Relaxed surfaces of Eu2BrClF2 (P4mm)

Miller indices refer to the conventional cell with roughly a = 4.2 Å, c = 7.3 Å. A slab's termination, or an adsorbate's site, needn't be the most stable one. Unless it was free, the lattice is the bulk crystal's, which may come from another functional.

A (001) slab (2 Br, 2 Cl, 4 Eu and 4 F atoms, net moment 28 μB), relaxed in r2SCAN with the first 4 atoms held:
12
Lattice="4.1281 0 0 0 4.1281 0 0 0 27.7735" pbc="T T F"
Eu 2.064 2.064 11.596
Br 0 0 12.811
Cl 2.064 2.064 14.963
Eu 0 0 15.998
Cl 2.064 2.064 7.672
Eu 0 0 8.775
F 2.064 0 10.183
F 0 2.064 10.183
F 2.064 0 17.409
F 0 2.064 17.409
Eu 2.064 2.064 18.816
Br 0 0 20.133

A (212) slab (7 Br, 7 Cl, 14 Eu and 14 F atoms, net moment 98 μB), relaxed in r2SCAN with the first 18 atoms held:
42
Lattice="8.3277 0 0 -2.0463 9.001 0 0 0 27.126" pbc="T T F"
Cl 4.36 0.045 11.175
Eu -0.609 4.595 11.288
F 6.504 2.425 11.475
F 5.481 5.033 12.297
Eu 4.237 2.856 12.468
Br -0.578 7.442 12.663
Cl 2.314 5.259 12.819
Eu 7.718 0.808 12.933
F 4.458 7.64 13.119
F 5.481 1.246 13.941
Eu 2.19 8.071 14.112
Br -0.578 3.655 14.307
Cl 2.314 1.473 14.463
Eu 5.672 6.023 14.577
F 4.458 3.853 14.763
F 3.435 6.461 15.585
Eu 2.19 4.284 15.756
Br 5.704 8.87 15.951
Br 3.612 0.791 7.61
F 0.258 0.98 8.306
Eu 1.636 3.01 8.371
F -0.612 3.463 9.092
Eu 6.315 1.522 9.228
Br 1.522 6.016 9.15
Cl 4.303 3.788 9.583
Eu -0.536 8.349 9.656
F 6.515 6.33 9.938
F 5.421 8.803 10.576
Eu 4.265 6.591 10.847
Br 1.492 2.149 11.174
Cl 0.195 6.755 15.944
Eu 5.626 2.266 16.224
F 4.517 0.065 16.459
F 3.423 2.557 17.131
Eu 2.14 0.557 17.402
Br 5.615 5.012 17.64
Cl 0.237 2.965 17.788
F 2.267 5.44 17.946
Eu 3.618 7.388 17.855
Eu 0.037 5.898 18.635
F 1.403 7.941 18.76
Cl 6.494 8.055 19.289

A (111) slab (4 Br, 4 Cl, 8 Eu and 8 F atoms, net moment 56 μB), relaxed in r2SCAN with the first 12 atoms held:
24
Lattice="5.838 0 0 2.919 7.7994 0 0 0 25.228" pbc="T T F"
Eu 2.919 0.442 10.437
Br 5.838 1.568 10.891
F 4.378 6.398 11.267
F 7.297 6.398 11.267
Cl 2.919 3.563 11.697
Eu 5.838 4.524 12.084
Eu 2.919 7.149 13.144
Br 2.919 0.476 13.598
F 4.378 5.306 13.974
F 7.297 5.306 13.974
Cl 5.838 2.471 14.404
Eu 2.919 3.431 14.791
Br 2.919 2.741 7.752
Eu 5.838 1.691 8.008
F 4.272 7.617 8.633
F 7.404 7.617 8.633
Cl 5.838 4.579 9.01
Eu 2.919 5.693 9.367
Eu 5.838 5.988 15.885
Br 2.919 7.111 16.385
F 4.475 4.122 16.604
F 7.201 4.122 16.604
Cl 2.919 1.355 17.226
Eu 5.838 2.265 17.176

A (100) slab (4 Br, 4 Cl, 8 Eu and 8 F atoms, net moment 56 μB), relaxed in r2SCAN with the first 12 atoms held:
24
Lattice="4.1281 0 0 0 7.2325 0 0 0 29.9083" pbc="T T F"
Eu 0 0.002 11.858
F 2.064 1.434 11.858
Br 0 4.047 11.858
F 0 1.434 13.922
Eu 2.064 2.833 13.922
Cl 2.064 6.199 13.922
Eu 0 0.002 15.986
F 2.064 1.434 15.986
Br 0 4.047 15.986
F 0 1.434 18.05
Eu 2.064 2.833 18.05
Cl 2.064 6.199 18.05
Br 0 4.06 7.559
F 2.064 1.053 7.735
Eu 0 7.107 7.982
Eu 2.064 2.862 9.646
F 0 1.44 9.794
Cl 2.064 6.109 9.903
Br 0 4.116 19.969
F 2.064 1.477 20.176
Eu 0 0.039 20.26
Eu 2.064 3.065 21.992
Cl 2.064 6.054 22.164
F 0 1.899 22.259
